Relaxed structures from a DFT study of a free-standing (100) film of 8 cation layers cut from polar orthorhombic (Pca21) HfO2; polar axis c, with 2 H2O taken up on each face per 25 Å² cell

They can include metastable forms, forms that only their symmetry keeps from distorting, and reference structures, such as a clean host or a free molecule. Many lattices were held, and may come from another functional. Learned potentials proposed many of the starting structures, and made any amorphous part.

A film (8 H, 16 Hf and 36 O atoms), relaxed in r2SCAN+rVV10:
60
Lattice="5.0147 0 0 0 5.0381 0 0 0 37.1" pbc="T T F"
H 4.987 2.58 6.992
H 2.634 0.333 7.344
O 0.123 3.487 7.282
H 4.247 3.904 7.474
O 2.95 4.815 8.065
O 2.344 2.26 8.314
H 1.113 1.258 8.461
O 0.362 0.62 8.628
Hf 1.382 3.764 9.192
Hf 3.618 1.284 9.56
O 4.651 3.098 9.993
O 2.279 5.036 10.599
O 2.334 2.535 10.852
O 4.65 0.57 11.314
Hf 3.692 3.791 11.837
Hf 1.342 1.252 12.185
O 0.359 3.076 12.689
O 2.713 5.026 13.226
O 2.707 2.511 13.423
O 0.363 0.556 13.936
Hf 1.349 3.767 14.457
Hf 3.676 1.252 14.799
O 4.661 3.076 15.316
O 2.309 5.028 15.848
O 2.311 2.51 16.024
O 4.657 0.559 16.554
Hf 3.678 3.769 17.072
Hf 1.347 1.249 17.414
O 0.367 3.078 17.932
O 2.715 5.029 18.466
O 2.715 2.51 18.635
O 0.366 0.559 19.169
Hf 1.347 3.769 19.686
Hf 3.678 1.25 20.029
O 4.658 3.079 20.546
O 2.311 5.03 21.076
O 2.309 2.509 21.252
O 4.661 0.557 21.784
Hf 3.675 3.772 22.302
Hf 1.348 1.249 22.643
O 0.363 3.076 23.164
O 2.707 5.031 23.678
O 2.713 2.508 23.874
O 0.358 0.558 24.411
Hf 1.342 3.772 24.916
Hf 3.692 1.273 25.263
O 4.649 3.091 25.786
O 2.334 0.018 26.248
O 2.279 2.518 26.501
O 4.651 0.581 27.107
Hf 3.618 3.804 27.54
Hf 1.381 1.246 27.908
O 0.362 3.141 28.472
H 1.112 3.779 28.639
O 2.344 4.782 28.786
O 2.949 2.299 29.035
H 4.247 1.387 29.626
O 0.122 0.97 29.818
H 2.633 2.855 29.756
H 4.986 0.063 30.108

A film (8 H, 16 Hf and 36 O atoms), relaxed in r2SCAN+rVV10:
60
Lattice="5.0147 0 0 0 5.0381 0 0 0 37.5" pbc="T T F"
H 0.574 3.379 7
O 0.138 3.371 7.856
H 3.303 2.721 7.96
H 3.749 4.441 8.202
H 0.771 1.1 8.363
O 2.612 2.41 8.57
O 2.981 4.91 8.593
O 0.493 0.701 9.198
Hf 1.369 3.774 9.549
Hf 3.632 1.247 10.04
O 4.669 3.121 10.461
O 2.258 5.009 11.078
O 2.314 2.498 11.167
O 4.639 0.571 11.733
Hf 3.68 3.761 12.231
Hf 1.351 1.238 12.595
O 0.373 3.08 13.095
O 2.732 5.017 13.655
O 2.719 2.497 13.787
O 0.378 0.556 14.34
Hf 1.354 3.757 14.851
Hf 3.679 1.238 15.198
O 4.658 3.074 15.708
O 2.309 5.017 16.258
O 2.312 2.497 16.406
O 4.658 0.553 16.951
Hf 3.681 3.757 17.465
Hf 1.352 1.236 17.809
O 0.374 3.07 18.322
O 2.722 5.016 18.865
O 2.72 2.496 19.023
O 0.373 0.548 19.562
Hf 1.352 3.756 20.078
Hf 3.683 1.236 20.422
O 4.662 3.066 20.937
O 2.315 5.016 21.471
O 2.314 2.495 21.643
O 4.665 0.544 22.176
Hf 3.681 3.757 22.694
Hf 1.354 1.234 23.035
O 0.368 3.062 23.556
O 2.713 5.016 24.07
O 2.718 2.493 24.266
O 0.364 0.543 24.803
Hf 1.347 3.757 25.308
Hf 3.698 1.258 25.656
O 4.655 3.076 26.179
O 2.34 0.002 26.641
O 2.285 2.503 26.894
O 4.658 0.565 27.499
Hf 3.625 3.789 27.933
Hf 1.388 1.231 28.3
O 0.369 3.125 28.864
H 1.119 3.764 29.031
O 2.35 4.766 29.178
O 2.955 2.283 29.429
H 4.252 1.372 30.018
H 2.639 2.839 30.15
O 0.128 0.955 30.209
H 4.991 0.048 30.5

A film (8 H, 16 Hf and 36 O atoms), relaxed in r2SCAN+rVV10:
60
Lattice="5.0147 0 0 0 5.0381 0 0 0 37.6" pbc="T T F"
H 4.993 2.581 7.024
O 0.128 3.487 7.312
H 2.638 0.334 7.375
H 4.253 3.904 7.504
O 2.955 4.816 8.095
O 2.349 2.261 8.346
H 1.118 1.259 8.493
O 0.368 0.62 8.659
Hf 1.387 3.765 9.223
Hf 3.624 1.284 9.592
O 4.657 3.098 10.025
O 2.285 5.036 10.631
O 2.34 2.535 10.884
O 4.656 0.571 11.346
Hf 3.698 3.791 11.869
Hf 1.347 1.252 12.217
O 0.364 3.076 12.722
O 2.719 5.026 13.259
O 2.713 2.511 13.454
O 0.369 0.557 13.968
Hf 1.355 3.768 14.489
Hf 3.682 1.252 14.831
O 4.667 3.076 15.348
O 2.316 5.027 15.882
O 2.317 2.51 16.054
O 4.664 0.561 16.588
Hf 3.686 3.768 17.103
Hf 1.355 1.249 17.447
O 0.376 3.079 17.963
O 2.723 5.027 18.502
O 2.725 2.509 18.661
O 0.377 0.562 19.203
Hf 1.356 3.767 19.717
Hf 3.684 1.249 20.061
O 4.662 3.082 20.575
O 2.317 5.027 21.118
O 2.314 2.507 21.271
O 4.663 0.564 21.817
Hf 3.684 3.767 22.328
Hf 1.356 1.248 22.676
O 0.382 3.084 23.186
O 2.722 5.027 23.732
O 2.736 2.507 23.877
O 0.374 0.567 24.436
Hf 1.36 3.767 24.933
Hf 3.685 1.253 25.296
O 4.65 3.094 25.792
O 2.332 5.03 26.342
O 2.255 2.505 26.465
O 4.663 0.594 27.085
Hf 3.651 3.766 27.49
Hf 1.373 1.242 27.974
O 0.471 3.219 28.368
O 2.993 2.374 28.938
O 2.623 4.903 28.953
H 0.314 3.058 29.312
H 3.643 1.783 29.37
H 2.236 4.245 29.537
O 0.332 1.094 29.762
H 0.769 0.841 30.576
